Relaxed structures from a DFT study of interstitial H in amorphous In-Ga-Zn oxide (In:Ga:Zn = 4:1:1)

They can include metastable forms and reference structures, such as a clean host or a free molecule. Learned potentials proposed many of the starting structures, and made any amorphous part.

A periodic cell (Ga12HIn48O102Zn12, charge -1), relaxed in r2SCAN:
175
Lattice="13.1745 0 0 0 13.1745 0 0 0 13.1745" pbc="T T T"
In 7.717 0.366 0.107
In 10.255 3.704 0.201
O 7.055 9.462 0.207
Zn 3.607 8.684 0.293
In 5.657 11.049 0.322
Ga 2.876 0.161 0.454
O 7.769 6.558 0.549
Ga 10.931 7.163 0.471
O 1.171 12.702 0.457
O 12.737 7.258 0.71
O 1.355 3.426 0.786
O 4.85 7.109 0.846
Ga 10.675 10.654 0.834
Ga 6.544 7.888 0.909
O 6.212 1.78 1.073
O 12.599 10.313 1.126
In 0.502 5.408 1.174
O 8.949 1.606 1.328
Zn 12.967 2.487 1.344
O 2.105 9.683 1.302
O 3.489 1.623 1.4
O 4.036 12.193 1.369
O 11.201 12.394 1.388
O 3.808 4.672 1.543
O 11.944 4.259 1.693
O 6.978 12.279 1.705
O 9.197 4.286 1.946
O 4.782 9.717 1.866
In 7.543 2.991 2.148
In -0.001 12.298 2.129
Zn 5.348 0.341 2.173
Ga 2.862 3.163 2.151
O 10.182 7.219 2.158
In 0.429 8.624 2.16
O 9.643 10.173 2.325
O 1.511 6.702 2.395
Ga 3.223 10.798 2.389
In 10.441 0.79 2.462
In 5.088 5.885 2.613
In 8.394 6.234 2.583
O 12.623 1.124 2.685
O 6.757 7.667 2.772
Zn 8.263 11.459 2.95
O 6.795 4.854 3.168
O 1.767 11.938 3.168
Ga 10.282 8.722 3.273
O 1.496 3.093 3.433
In 10.774 4.247 3.484
O 12.069 8.812 3.605
In 5.529 9.183 3.731
O 4.147 3.27 3.808
O 4.195 7.396 3.796
O 4.83 0.378 4.05
O 10.32 2.254 3.992
Ga 2.306 7.061 3.959
O 9.52 12.747 4.018
O 7.145 2.29 4.086
O 1.52 8.693 4.194
O 3.937 10.785 4.221
O 6.961 10.726 4.3
O 9.361 5.509 4.434
In 13.037 2.056 4.528
Ga 5.352 2.123 4.569
O 12.474 4.053 4.688
O 9.177 8.332 4.666
In 2.709 12.843 4.797
In 2.528 3.719 5.108
O 2.714 5.765 5.144
In 8.808 1.371 5.203
Zn 2.44 9.916 5.316
In 7.7 4.633 5.364
Zn 12.653 8.521 5.408
In 5.763 12.082 5.465
O 12.491 0.308 5.577
In 10.841 12.13 5.634
O 1.737 1.372 5.699
O 6.025 8.387 5.714
In 4.655 6.66 5.75
In 7.929 9.515 5.85
Zn 9.714 6.996 6.067
O 7.189 0.296 6.196
O 5.87 5.104 6.156
Zn 12.165 5.107 6.247
O 11.729 10.318 6.212
O 1.604 11.556 6.207
O 5.149 2.324 6.383
O 11.66 7.031 6.351
O 8.342 3.007 6.511
O 9.197 11.049 6.534
O 4.097 12.898 6.496
H 10.846 4.1 6.722
O 9.859 0.45 6.862
O 0.862 8.553 6.908
O 3.615 9.772 6.894
Ga 0.46 0.547 7.118
O 2.716 3.614 7.118
O 8.472 5.782 7.146
O 6.546 10.813 7.213
In 3.444 1.719 7.447
O 0.539 5.335 7.438
O 3.59 7.156 7.388
O 9.005 8.489 7.454
In 0.182 10.5 7.518
In 6.795 2.069 7.584
In 5.426 9.07 7.71
In 3.114 11.663 7.836
In 8.117 12.366 7.794
O 12.704 2.041 7.916
Ga 2.497 8.55 8.041
Zn 6.315 5.361 8.052
In 10.269 10.035 8.117
In 9.642 4.396 8.19
In 2.608 5.417 8.228
O 12.626 12.419 8.191
O 1.976 0.399 8.294
In 12.786 7.151 8.289
In 10.959 0.985 8.514
O 6.394 7.341 8.536
O 12.077 9.237 8.814
O 1.864 10.229 8.833
In 13.071 3.871 8.895
O 11.493 5.358 8.879
O 6.877 3.632 9.021
O 7.127 0.59 9.064
O 9.751 11.92 9.146
O 9.728 2.562 9.206
O 4.55 5.312 9.156
O 1.65 7.237 9.166
In 8.423 7.465 9.167
O 4.181 1.777 9.435
O 4.232 8.912 9.454
O 4.058 12.071 9.694
O 1.737 4.261 9.787
O 9.066 5.667 10.001
O 9.631 9.114 10.14
Zn 13.03 12.205 10.089
In 5.074 3.627 10.299
In 5.183 7.165 10.338
In 2.511 0.581 10.389
In 5.539 0.199 10.517
O 11.68 0.537 10.493
In 8.154 2.36 10.585
In 3.073 10.315 10.642
O 12.466 7.149 10.694
Zn 11.181 5.555 10.793
In 11.674 9.041 10.929
O 12.349 3.719 10.968
O 1.539 11.96 10.98
O 7.364 7.733 11.075
In 1.389 7.22 11.243
In 10.155 12.322 11.182
O 1.008 1.696 11.369
O 6.175 2.08 11.369
O 12.014 11.062 11.4
Ga 12.332 1.943 11.497
O 8.948 0.745 11.649
O 5.814 5.401 11.551
O 1.312 9.249 11.567
O 3.537 7.319 11.708
In 1.615 3.654 11.765
In 7.936 5.676 11.842
O 3.746 3.584 12
In 8.562 9.282 11.991
O 3.785 0.577 12.072
O 6.475 12.33 12.054
O 8.541 3.687 12.181
O 4.14 10.172 12.36
O 1.634 5.631 12.55
O 10.427 5.735 12.593
In 0.747 10.848 12.692
O 9.368 11.177 12.718
In 3.968 5.556 12.789
O 10.521 8.805 12.847
Zn 4.789 2.179 12.946
O 11.589 2.077 13.166

A periodic cell (Ga12HIn48O102Zn12, charge -1), relaxed in HSE06:
175
Lattice="13.1745 0 0 0 13.1745 0 0 0 13.1745" pbc="T T T"
In 7.707 0.369 0.093
In 10.245 3.719 0.179
O 7.083 9.453 0.224
Zn 3.598 8.7 0.294
In 5.685 11.039 0.33
O 1.197 12.67 0.444
Ga 2.896 0.144 0.462
O 7.745 6.533 0.537
Ga 10.929 7.177 0.478
O 12.724 7.26 0.748
O 1.347 3.447 0.796
Ga 10.688 10.667 0.832
O 4.858 7.106 0.857
Ga 6.546 7.885 0.916
O 6.218 1.762 1.06
O 12.62 10.322 1.079
In 0.49 5.417 1.17
O 8.957 1.564 1.305
Zn 12.942 2.505 1.328
O 3.47 1.63 1.383
O 2.153 9.62 1.406
O 4.049 12.18 1.375
O 11.232 12.389 1.419
O 3.828 4.675 1.558
O 11.932 4.27 1.696
O 6.999 12.266 1.692
O 9.179 4.254 1.914
O 4.838 9.727 1.878
Ga 2.865 3.166 2.149
O 10.137 7.241 2.141
In 0.029 12.307 2.113
Zn 5.388 0.308 2.19
In 7.563 2.935 2.165
In 0.433 8.625 2.161
O 9.652 10.181 2.311
O 1.484 6.686 2.413
Ga 3.248 10.784 2.407
In 10.434 0.768 2.47
In 8.393 6.188 2.548
In 5.128 5.877 2.614
O 12.624 1.136 2.678
O 6.764 7.629 2.776
Zn 8.266 11.45 2.963
O 6.81 4.812 3.19
O 1.774 11.954 3.169
Ga 10.276 8.728 3.263
O 1.528 3.118 3.463
In 10.752 4.204 3.469
O 12.066 8.832 3.577
In 5.541 9.164 3.733
O 4.165 3.222 3.802
O 4.21 7.374 3.796
O 10.205 2.248 3.934
Ga 2.319 7.039 3.947
O 7.096 2.082 3.988
O 9.54 12.729 4.035
O 4.794 0.315 4.059
O 3.922 10.729 4.229
O 1.489 8.635 4.258
O 6.948 10.721 4.315
O 9.376 5.509 4.392
In 13.113 2.042 4.508
Ga 5.345 2.057 4.563
O 12.409 3.976 4.701
O 9.198 8.372 4.684
In 2.711 12.808 4.815
In 2.606 3.716 5.114
O 2.746 5.751 5.134
In 8.765 1.341 5.178
Zn 2.445 9.883 5.338
In 7.741 4.72 5.409
Zn 12.699 8.522 5.375
In 5.758 12.066 5.491
O 12.478 0.348 5.585
O 1.746 1.344 5.699
O 6.016 8.396 5.723
In 10.848 12.153 5.664
In 4.646 6.679 5.763
In 7.927 9.528 5.858
Zn 9.757 7.043 6.063
O 7.179 0.271 6.21
Zn 12.207 5.108 6.214
O 5.894 5.154 6.163
O 11.73 10.343 6.225
O 1.607 11.528 6.214
O 11.702 7.027 6.316
O 5.141 2.286 6.374
O 8.274 2.997 6.415
O 9.191 11.065 6.532
O 4.089 12.865 6.512
H 10.889 4.074 6.824
O 9.845 0.467 6.875
O 0.862 8.562 6.949
O 3.614 9.763 6.929
Ga 0.454 0.561 7.12
O 2.742 3.606 7.118
O 8.549 5.805 7.124
O 6.55 10.797 7.226
O 0.552 5.332 7.436
O 3.563 7.138 7.394
In 3.445 1.705 7.455
O 8.989 8.509 7.465
In 0.179 10.496 7.528
In 6.799 2.078 7.565
In 5.425 9.073 7.722
In 8.11 12.366 7.802
O 12.72 2.064 7.939
In 3.091 11.655 7.853
Zn 6.245 5.349 8.075
Ga 2.506 8.549 8.081
In 10.263 10.043 8.092
In 9.7 4.492 8.248
In 2.601 5.405 8.241
O 12.623 12.425 8.158
O 1.973 0.403 8.293
In 12.81 7.172 8.26
In 10.946 1.089 8.478
O 6.378 7.336 8.544
O 12.045 9.223 8.806
In 13.072 3.906 8.892
O 11.539 5.464 8.914
O 1.861 10.227 8.861
O 7.102 0.597 9.044
O 6.831 3.625 9.004
O 9.703 11.869 9.147
O 9.678 2.613 9.172
O 4.522 5.309 9.183
O 1.638 7.233 9.189
In 8.394 7.499 9.175
O 4.152 1.777 9.446
O 4.23 8.905 9.46
O 4.057 12.072 9.696
O 1.73 4.249 9.789
O 9.05 5.713 9.99
Zn 13.002 12.245 10.047
O 9.588 9.117 10.146
In 5.056 3.621 10.306
In 2.497 0.599 10.393
In 5.178 7.165 10.352
In 5.532 0.203 10.515
O 11.638 0.569 10.452
In 8.135 2.368 10.571
In 3.111 10.338 10.662
Zn 11.255 5.6 10.836
O 12.494 7.219 10.784
O 12.309 3.729 10.914
In 11.593 9.046 10.905
O 1.511 11.992 10.942
O 7.344 7.741 11.08
In 10.125 12.335 11.141
In 1.404 7.263 11.263
O 12.005 11.058 11.343
O 0.994 1.732 11.358
O 6.163 2.085 11.351
Ga 12.319 1.967 11.461
O 5.81 5.398 11.543
O 8.911 0.74 11.614
O 3.548 7.29 11.714
O 1.468 9.278 11.673
In 1.633 3.669 11.773
In 7.917 5.68 11.825
O 3.747 3.598 12.011
In 8.558 9.284 12.002
O 3.77 0.573 12.065
O 8.562 3.709 12.127
O 6.459 12.343 12.059
O 4.211 10.152 12.352
O 1.614 5.641 12.543
O 10.445 5.741 12.605
In 0.674 10.891 12.608
O 9.408 11.18 12.689
In 3.98 5.558 12.806
O 10.508 8.803 12.838
Zn 4.782 2.167 12.95
O 11.585 2.117 13.126

A periodic cell (Ga12HIn48O102Zn12, charge +1), relaxed in r2SCAN:
175
Lattice="13.1745 0 0 0 13.1745 0 0 0 13.1745" pbc="T T T"
O 7.077 9.439 0.104
In 7.846 0.301 0.233
In 10.233 3.732 0.236
Zn 3.64 8.691 0.327
In 5.7 11.039 0.338
Ga 2.937 0.191 0.479
Ga 10.977 7.153 0.473
O 1.228 12.757 0.472
O 7.713 6.456 0.602
O 1.435 3.4 0.728
O 12.781 7.214 0.702
O 4.879 7.162 0.834
Ga 6.604 7.892 0.883
Ga 10.777 10.765 0.939
O 6.306 1.769 1.089
Zn 12.978 2.478 1.175
In 0.577 5.389 1.197
O 12.643 10.37 1.198
O 2.13 9.711 1.264
O 3.568 1.645 1.439
O 9.062 1.64 1.431
O 4.1 12.213 1.369
O 3.934 4.686 1.542
O 11.277 12.491 1.502
O 11.988 4.289 1.682
O 7.026 12.251 1.765
O 4.819 9.73 1.879
O 9.233 4.299 1.998
Ga 2.965 3.212 2.14
O 10.176 7.245 2.132
In 0.456 8.633 2.139
Zn 5.419 0.345 2.193
In 7.582 3.001 2.192
In 0.092 12.512 2.208
O 1.568 6.724 2.39
O 9.717 10.207 2.378
Ga 3.26 10.821 2.381
In 10.589 0.908 2.609
In 5.164 5.961 2.605
In 8.424 6.245 2.614
O 12.702 1.337 2.668
O 6.774 7.687 2.762
Zn 8.334 11.472 2.99
O 6.826 4.866 3.23
O 1.852 11.965 3.178
H 0.756 2.727 3.289
O 1.447 3.423 3.298
Ga 10.32 8.718 3.278
In 10.881 4.318 3.466
O 12.106 8.714 3.597
O 4.195 7.388 3.822
In 5.561 9.187 3.76
O 3.972 3.22 3.892
Ga 2.298 7.049 3.994
O 9.532 12.803 4.035
O 4.899 0.393 4.066
O 7.077 2.288 4.105
O 10.266 2.376 4.178
O 1.555 8.718 4.2
O 3.989 10.792 4.223
O 7.016 10.736 4.339
O 9.437 5.534 4.458
Ga 5.279 2.169 4.613
O 9.213 8.358 4.679
O 12.462 4.037 4.839
In 2.839 12.903 4.758
In 8.667 1.315 5.188
In 2.288 3.638 5.192
O 2.654 5.716 5.177
Zn 2.493 9.95 5.308
O 12.583 0.294 5.442
In 7.726 4.666 5.351
Zn 12.693 8.615 5.402
In 5.813 12.073 5.469
In 10.917 12.149 5.602
O 2.006 1.398 5.733
In 4.633 6.601 5.733
O 6.086 8.356 5.712
In 11.724 2.292 5.839
In 8.011 9.565 5.876
Zn 9.726 7.019 6.085
O 5.892 5.101 6.163
Zn 12.222 5.351 6.195
O 11.777 10.331 6.214
O 7.232 0.265 6.33
O 1.62 11.702 6.251
O 5.135 2.376 6.436
O 8.3 3.008 6.51
O 11.669 7.179 6.457
O 4.21 12.884 6.506
O 10.21 0.782 6.616
O 9.253 11.186 6.615
Ga 0.635 0.352 6.928
O 0.967 8.639 6.896
O 3.673 9.816 6.884
O 8.515 5.772 7.133
O 2.432 3.629 7.238
O 11.273 3.976 7.325
O 6.603 10.762 7.255
O 3.664 7.184 7.403
In 3.412 1.775 7.463
O 9.075 8.547 7.465
In 0.254 10.545 7.529
In 6.77 2.055 7.646
O 0.445 5.52 7.591
O 12.811 1.852 7.71
In 5.487 9 7.674
In 3.213 11.704 7.844
Zn 6.347 5.409 8.032
In 7.989 12.263 7.959
Ga 2.613 8.621 8.06
In 9.379 4.155 8.194
In 10.346 10.102 8.154
O 12.663 12.392 8.201
O 2.028 0.362 8.314
In 2.59 5.48 8.281
In 12.93 7.391 8.285
In 10.966 0.798 8.554
In 13.154 3.74 8.632
O 6.494 7.335 8.613
O 12.182 9.361 8.857
O 1.96 10.272 8.868
O 6.973 3.701 8.998
O 7.066 0.567 9.136
O 9.554 2.284 9.131
O 4.547 5.31 9.138
O 9.789 12.078 9.148
O 1.762 7.35 9.197
In 8.576 7.466 9.165
O 4.184 1.854 9.443
O 4.316 8.95 9.444
O 4.122 12.117 9.721
O 1.604 4.407 9.841
O 9.404 5.628 9.849
O 9.754 9.231 10.121
Zn 13.093 12.186 10.113
In 5.16 3.666 10.293
In 5.146 7.145 10.29
In 2.508 0.6 10.385
O 11.991 3.725 10.412
O 12.4 6.994 10.406
O 11.751 0.547 10.484
In 5.527 0.238 10.614
In 3.184 10.396 10.621
In 8.19 2.251 10.673
Zn 11.178 5.496 10.772
In 11.853 9.047 10.984
O 1.608 11.929 11.037
O 7.685 7.655 11.1
O 0.972 1.846 11.173
In 1.37 7.169 11.236
Ga 12.297 2.112 11.267
In 10.255 12.33 11.259
O 6.203 2.129 11.379
O 12.042 11.141 11.441
O 5.877 5.49 11.504
O 0.82 9.126 11.604
O 3.524 7.369 11.698
O 9.036 0.721 11.779
In 1.794 3.655 11.759
In 8.041 5.695 11.85
O 3.87 3.64 12.02
In 8.721 9.299 12.009
O 3.773 0.667 12.073
O 8.572 3.709 12.14
O 6.498 12.386 12.139
O 4.097 10.207 12.391
O 1.688 5.627 12.561
O 10.416 5.742 12.592
In 4.038 5.616 12.792
O 10.635 8.771 12.802
In 0.795 10.855 12.763
O 9.448 11.198 12.819
O 11.657 2.297 12.948
Zn 4.881 2.213 12.984

A periodic cell (Ga12HIn48O102Zn12, charge +1), relaxed in HSE06:
175
Lattice="13.1745 0 0 0 13.1745 0 0 0 13.1745" pbc="T T T"
O 7.087 9.426 0.089
In 7.837 0.285 0.237
In 10.252 3.785 0.215
In 5.707 11.021 0.328
Zn 3.642 8.701 0.352
Ga 2.953 0.182 0.465
Ga 10.976 7.17 0.472
O 1.25 12.735 0.474
O 7.661 6.408 0.604
O 1.433 3.444 0.737
O 12.766 7.228 0.737
O 4.88 7.163 0.831
Ga 6.607 7.888 0.882
Ga 10.798 10.789 0.97
O 6.31 1.757 1.083
Zn 12.966 2.534 1.194
In 0.574 5.419 1.179
O 12.647 10.361 1.177
O 2.135 9.711 1.294
O 3.558 1.657 1.4
O 4.107 12.206 1.359
O 9.038 1.563 1.476
O 3.941 4.695 1.539
O 11.323 12.482 1.576
O 11.983 4.334 1.691
O 7.029 12.224 1.755
O 4.842 9.734 1.877
O 9.232 4.253 1.977
Ga 2.964 3.214 2.12
O 10.115 7.274 2.1
In 0.45 8.644 2.147
Zn 5.436 0.316 2.193
In 7.594 2.958 2.2
In 0.133 12.561 2.215
O 1.582 6.739 2.36
O 9.723 10.215 2.383
Ga 3.268 10.823 2.385
In 10.595 0.9 2.631
In 5.185 5.957 2.593
In 8.416 6.203 2.582
O 12.703 1.36 2.664
O 6.78 7.675 2.757
Zn 8.335 11.473 3.007
O 6.827 4.842 3.22
O 1.87 11.999 3.185
H 0.779 2.675 3.306
O 1.469 3.367 3.317
Ga 10.303 8.714 3.276
In 10.87 4.298 3.465
O 12.091 8.698 3.586
O 4.215 7.371 3.815
In 5.565 9.179 3.758
O 3.998 3.19 3.872
Ga 2.312 7.047 3.963
O 4.905 0.363 4.068
O 7.079 2.238 4.091
O 9.545 12.801 4.064
O 10.268 2.365 4.184
O 1.54 8.691 4.218
O 3.973 10.748 4.209
O 9.422 5.525 4.416
O 7.008 10.732 4.36
Ga 5.29 2.137 4.611
O 9.228 8.386 4.709
O 12.422 4.035 4.842
In 2.849 12.89 4.781
O 2.667 5.711 5.136
In 8.672 1.316 5.195
In 2.354 3.633 5.168
In 7.728 4.688 5.349
Zn 2.493 9.931 5.318
Zn 12.678 8.626 5.399
O 12.578 0.309 5.464
In 5.834 12.076 5.485
In 10.919 12.163 5.626
In 4.613 6.61 5.737
O 6.071 8.369 5.723
O 2.027 1.379 5.752
In 11.724 2.294 5.845
In 8.01 9.569 5.895
O 5.896 5.134 6.147
Zn 9.729 7.039 6.1
Zn 12.221 5.342 6.209
O 11.789 10.357 6.216
O 7.251 0.255 6.336
O 1.623 11.695 6.263
O 5.144 2.331 6.434
O 8.28 3.015 6.491
O 11.678 7.177 6.463
O 4.216 12.842 6.499
O 10.214 0.795 6.627
O 9.259 11.183 6.639
Ga 0.637 0.363 6.939
O 0.963 8.652 6.92
O 3.67 9.808 6.904
O 8.524 5.764 7.099
O 2.499 3.647 7.191
O 11.26 3.967 7.338
O 6.619 10.751 7.276
O 3.637 7.165 7.404
In 3.412 1.784 7.469
O 9.064 8.552 7.492
In 0.253 10.552 7.539
In 6.78 2.055 7.644
O 0.429 5.51 7.616
O 12.805 1.862 7.719
In 5.487 9.006 7.681
In 3.202 11.702 7.845
Zn 6.338 5.415 8.022
In 7.99 12.262 7.968
Ga 2.611 8.619 8.074
In 9.368 4.164 8.182
In 10.339 10.109 8.165
O 12.678 12.402 8.204
O 2.039 0.37 8.321
In 2.564 5.459 8.277
In 12.932 7.4 8.28
In 10.955 0.821 8.561
In 13.113 3.741 8.648
O 6.486 7.341 8.645
O 12.169 9.37 8.848
O 1.965 10.275 8.883
O 6.941 3.704 8.976
O 7.047 0.559 9.12
O 9.52 2.295 9.123
O 4.519 5.297 9.131
O 9.787 12.105 9.149
O 1.758 7.334 9.204
In 8.571 7.489 9.193
O 4.17 1.858 9.446
O 4.301 8.942 9.438
O 4.138 12.119 9.705
O 1.616 4.316 9.799
O 9.405 5.64 9.807
O 9.747 9.286 10.124
Zn 13.096 12.206 10.114
In 5.06 7.111 10.245
In 5.149 3.662 10.279
In 2.505 0.617 10.386
O 11.987 3.731 10.429
O 12.39 7.016 10.38
O 11.737 0.574 10.485
In 5.53 0.24 10.61
In 3.212 10.428 10.615
In 8.197 2.251 10.688
Zn 11.162 5.521 10.755
In 11.846 9.065 10.97
O 1.619 11.94 11.038
O 7.777 7.647 11.133
O 0.975 1.847 11.22
In 1.357 7.198 11.234
In 10.254 12.335 11.249
Ga 12.302 2.122 11.286
O 6.205 2.138 11.357
O 12.042 11.16 11.423
O 5.862 5.512 11.475
O 0.784 9.128 11.622
O 3.504 7.34 11.697
O 9.011 0.702 11.777
In 1.796 3.667 11.751
In 8.01 5.693 11.848
O 3.869 3.659 12.011
In 8.749 9.31 12.026
O 3.778 0.661 12.055
O 8.599 3.73 12.111
O 6.48 12.39 12.145
O 4.106 10.189 12.38
O 1.632 5.629 12.516
O 10.429 5.759 12.588
In 4.048 5.62 12.792
O 10.648 8.759 12.767
In 0.772 10.864 12.75
O 9.493 11.205 12.827
Zn 4.881 2.21 12.975
O 11.648 2.332 12.959

A periodic cell (Ga12HIn48O102Zn12, charge +1), relaxed in r2SCAN:
175
Lattice="13.1745 0 0 0 13.1745 0 0 0 13.1745" pbc="T T T"
In 10.273 3.738 0.217
O 7.111 9.436 0.154
In 7.85 0.294 0.277
In 5.689 11.027 0.332
Zn 3.625 8.698 0.4
Ga 11.036 7.125 0.476
Ga 2.886 0.235 0.557
O 1.524 3.325 0.595
O 7.638 6.349 0.624
O 1.188 12.764 0.604
O 12.811 7.123 0.819
O 4.874 7.177 0.819
Ga 6.62 7.862 0.857
Zn 13.048 2.52 1.018
Ga 10.777 10.858 0.971
O 6.318 1.772 1.096
O 2.113 9.763 1.27
O 12.619 10.372 1.266
O 11.318 12.616 1.256
In 0.728 5.303 1.364
O 4.083 12.216 1.355
O 3.586 1.652 1.528
O 4.136 4.587 1.489
O 9.072 1.53 1.56
O 12.008 4.285 1.639
O 6.942 12.22 1.745
O 4.79 9.728 1.901
O 9.254 4.263 1.973
O 10.116 7.302 2.076
In 0.471 8.618 2.139
Zn 5.365 0.37 2.19
In 7.619 2.953 2.22
Ga 2.985 3.262 2.179
O 1.777 6.846 2.274
Ga 3.275 10.848 2.405
In 0.026 12.34 2.365
O 12.801 1.423 2.537
O 9.771 10.289 2.452
In 5.229 5.957 2.57
In 8.449 6.21 2.612
In 10.604 0.684 2.745
O 6.792 7.672 2.746
Zn 8.2 11.401 2.952
O 1.487 3.915 3.057
O 6.871 4.853 3.247
O 1.912 11.941 3.236
H 0.027 1.869 3.295
Ga 10.324 8.717 3.269
In 10.929 4.262 3.411
O 12.109 8.651 3.614
O 4.241 7.337 3.83
In 5.558 9.142 3.757
O 3.858 3.16 3.985
Ga 2.337 7.064 3.962
O 9.205 12.762 4.018
O 4.908 0.399 4.089
O 12.034 12.696 4.071
O 7.057 2.35 4.172
O 10.304 2.337 4.177
O 1.563 8.725 4.207
O 4.049 10.78 4.271
O 9.5 5.468 4.449
O 6.98 10.672 4.363
Ga 5.242 2.188 4.645
O 9.223 8.337 4.68
In 2.816 12.946 4.789
O 12.511 4.021 4.879
In 2.008 3.737 5.045
In 8.629 1.249 5.18
O 2.585 5.794 5.239
In 7.747 4.572 5.319
Zn 2.572 9.893 5.287
Zn 12.69 8.611 5.422
In 10.725 11.885 5.37
In 5.774 12.047 5.467
O 1.783 1.376 5.696
In 4.615 6.524 5.738
O 6.069 8.309 5.731
In 7.961 9.485 5.889
In 11.487 2.492 5.967
O 5.913 5.058 6.144
Zn 9.707 6.975 6.086
Zn 12.24 5.411 6.174
O 11.72 10.272 6.296
O 1.521 11.867 6.341
O 7.223 0.223 6.385
O 10.439 0.649 6.44
O 5.178 2.372 6.477
O 8.397 2.928 6.513
O 11.651 7.197 6.486
O 4.167 12.927 6.507
O 9.177 11.123 6.619
O 0.965 8.67 6.915
O 3.627 9.875 6.906
Ga 0.768 0.406 7.099
O 2.338 3.653 7.115
O 8.482 5.707 7.091
O 6.532 10.734 7.273
O 11.243 4.069 7.368
O 3.696 7.242 7.403
In 3.425 1.907 7.467
O 9.058 8.493 7.474
In 0.239 10.573 7.533
O 12.774 1.851 7.561
O 0.438 5.549 7.583
In 6.816 2.017 7.67
In 5.434 8.959 7.666
In 3.225 11.751 7.888
Zn 6.417 5.428 7.99
In 7.921 12.177 8.006
Ga 2.598 8.66 8.1
In 10.341 10.055 8.14
In 2.589 5.502 8.214
O 12.719 12.458 8.209
In 9.334 4.153 8.257
In 12.933 7.413 8.311
O 2.113 0.481 8.389
In 10.928 0.663 8.49
In 0.009 3.744 8.592
O 6.502 7.344 8.651
O 12.2 9.384 8.889
O 1.937 10.336 8.893
O 7.048 3.696 8.981
O 9.554 2.2 9.06
O 4.561 5.278 9.053
O 9.775 12.042 9.142
O 7.081 0.535 9.176
O 1.765 7.356 9.208
In 8.576 7.507 9.236
O 4.233 1.893 9.438
O 4.257 8.961 9.434
O 1.644 4.391 9.77
O 9.41 5.646 9.842
O 4.113 12.139 9.774
O 9.755 9.24 10.12
In 5.075 7.108 10.236
Zn 13.12 12.226 10.159
In 5.206 3.678 10.279
O 11.976 3.739 10.328
O 11.732 0.548 10.436
O 12.422 7.005 10.427
In 2.552 0.639 10.452
In 5.539 0.254 10.66
In 8.221 2.196 10.666
In 3.15 10.405 10.663
Zn 11.188 5.511 10.767
In 11.881 9.066 10.999
O 0.953 1.883 11.063
O 1.619 11.974 11.103
Ga 12.282 2.128 11.189
O 7.744 7.644 11.176
In 1.379 7.177 11.275
In 10.277 12.335 11.297
O 6.232 2.141 11.391
O 5.891 5.492 11.45
O 12.06 11.159 11.454
O 0.854 9.155 11.644
In 1.808 3.684 11.704
O 3.526 7.327 11.662
O 9.05 0.705 11.818
In 8.044 5.663 11.86
O 3.89 3.649 11.973
O 3.765 0.707 12.149
O 8.635 3.685 12.087
In 8.764 9.282 12.054
O 6.517 12.378 12.146
O 4.13 10.142 12.386
O 1.696 5.625 12.595
O 10.419 5.743 12.583
In 4.054 5.607 12.788
O 10.695 8.731 12.78
In 0.791 10.894 12.828
O 9.448 11.168 12.828
O 11.671 2.313 12.875
Zn 4.874 2.265 13.023
